Relaxed structures: Cmcm CaAg(111) on P63/mmc K3Sb(10-11)

2 cells of CaAg(111) on 1 of K3Sb(10-11), with [1-10] along [1-210]; the film is strained by +1.6% and −1.8% in the plane and +0.2% along its normal. The learned potential PET-MAD placed the film on the substrate, for up to three pairs of terminations. DFT then relaxed up to 6 Å on each side of the interface, with the rest of the substrate held and the rest of the film rigid, and the same atoms of each slab alone.

The interface (16 Ag, 16 Ca, 30 K and 10 Sb atoms), relaxed in r2SCAN+rVV10:
72
Lattice="6.0301 0 0 -3.015 11.8999 0 0 0 48" pbc="T T F"
K -0.014 7.343 7.082
K 3.014 10.75 7.295
K 3.013 2.53 7.434
Sb -0.003 4.273 8.514
Sb -0.002 10.631 9.014
K 3.011 5.35 9.795
K -0.002 1.24 10.065
K 0.001 7.486 10.833
K 3.011 9.811 11.349
K 3.015 0.331 12.261
K 0 4.295 12.262
Sb 3.015 6.663 13.043
Sb 0 1.095 13.825
K 3.015 3.463 14.605
K 0 7.427 14.607
K 3.015 9.795 15.387
K 3.015 0.254 16.172
K 0 2.623 16.953
K 3.015 6.586 16.954
Sb 0 8.954 17.735
Sb 3.015 3.387 18.517
K 0 5.755 19.298
K 3.015 9.718 19.299
K 3.015 0.187 20.08
K 0 2.546 20.865
K 3.015 4.914 21.645
K 0 8.878 21.647
Sb 3.015 11.246 22.428
Sb 0 5.678 23.21
K 3.015 0.11 23.992
K 3.015 8.046 23.99
K -0.03 2.458 24.739
K 3.01 4.761 25.236
K 3.146 11.074 26.313
Sb 2.956 1.739 26.878
K -0.107 7.153 27.24
K -0.071 1.988 28.553
Sb 2.938 8.337 28.719
K 0.281 10.809 28.946
K 2.663 4.663 28.968
Ag 3.951 6.829 31.084
Ca -2.378 9.95 31.414
Ag 5.312 0.933 31.525
Ca -0.66 4.1 31.81
Ca 0.915 7.551 31.764
Ca 2.3 1.593 32.151
Ag 2.344 4.777 32.327
Ag 0.667 10.686 32.33
Ag 2.336 9.232 34.131
Ag 3.884 3.281 34.277
Ca 3.895 6.495 34.3
Ca 5.383 0.449 34.45
Ca -0.646 9.87 35.001
Ca 0.926 3.943 35.097
Ag 0.9 7.059 35.12
Ag 2.383 1.11 35.223
Ag 2.477 5.715 37.132
Ag 0.969 11.665 37.132
Ca 3.919 2.902 37.342
Ca 2.411 8.852 37.342
Ca 0.953 0.443 37.952
Ca -0.554 6.393 37.952
Ag 0.905 3.584 38.16
Ag -0.603 9.534 38.16
Ag 2.538 2.205 40.077
Ag 1.03 8.155 40.077
Ca 2.486 5.352 40.247
Ca 0.978 11.302 40.247
Ca -0.511 2.901 40.813
Ca -2.018 8.851 40.813
Ag 0.95 0.075 40.955
Ag -0.558 6.025 40.955

The strained slab of Cmcm CaAg(111) alone (16 Ag and 16 Ca atoms), relaxed in r2SCAN+rVV10:
32
Lattice="6.0301 0 0 -3.015 11.8999 0 0 0 23.04" pbc="T T F"
Ag 5.351 0.817 6.758
Ca -0.728 3.945 6.845
Ag 3.844 6.768 6.755
Ca -2.238 9.895 6.848
Ca 2.309 1.489 7.457
Ca 0.802 7.44 7.458
Ag 2.27 4.646 7.633
Ag 0.761 10.596 7.637
Ag 3.889 3.265 9.52
Ag 2.379 9.216 9.524
Ca 5.369 0.461 9.736
Ca 3.863 6.41 9.733
Ca 0.882 3.956 10.359
Ca -0.628 9.906 10.362
Ag 2.371 1.137 10.567
Ag 0.864 7.085 10.568
Ag 2.472 5.699 12.47
Ag 0.965 11.648 12.47
Ca 3.914 2.886 12.681
Ca 2.407 8.836 12.681
Ca 0.949 0.427 13.291
Ca -0.559 6.377 13.291
Ag 0.9 3.567 13.498
Ag -0.608 9.518 13.498
Ag 2.533 2.189 15.415
Ag 1.026 8.139 15.415
Ca 2.481 5.336 15.586
Ca 0.974 11.286 15.586
Ca -0.515 2.885 16.151
Ca -2.023 8.835 16.151
Ag 0.945 0.059 16.294
Ag -0.563 6.009 16.294
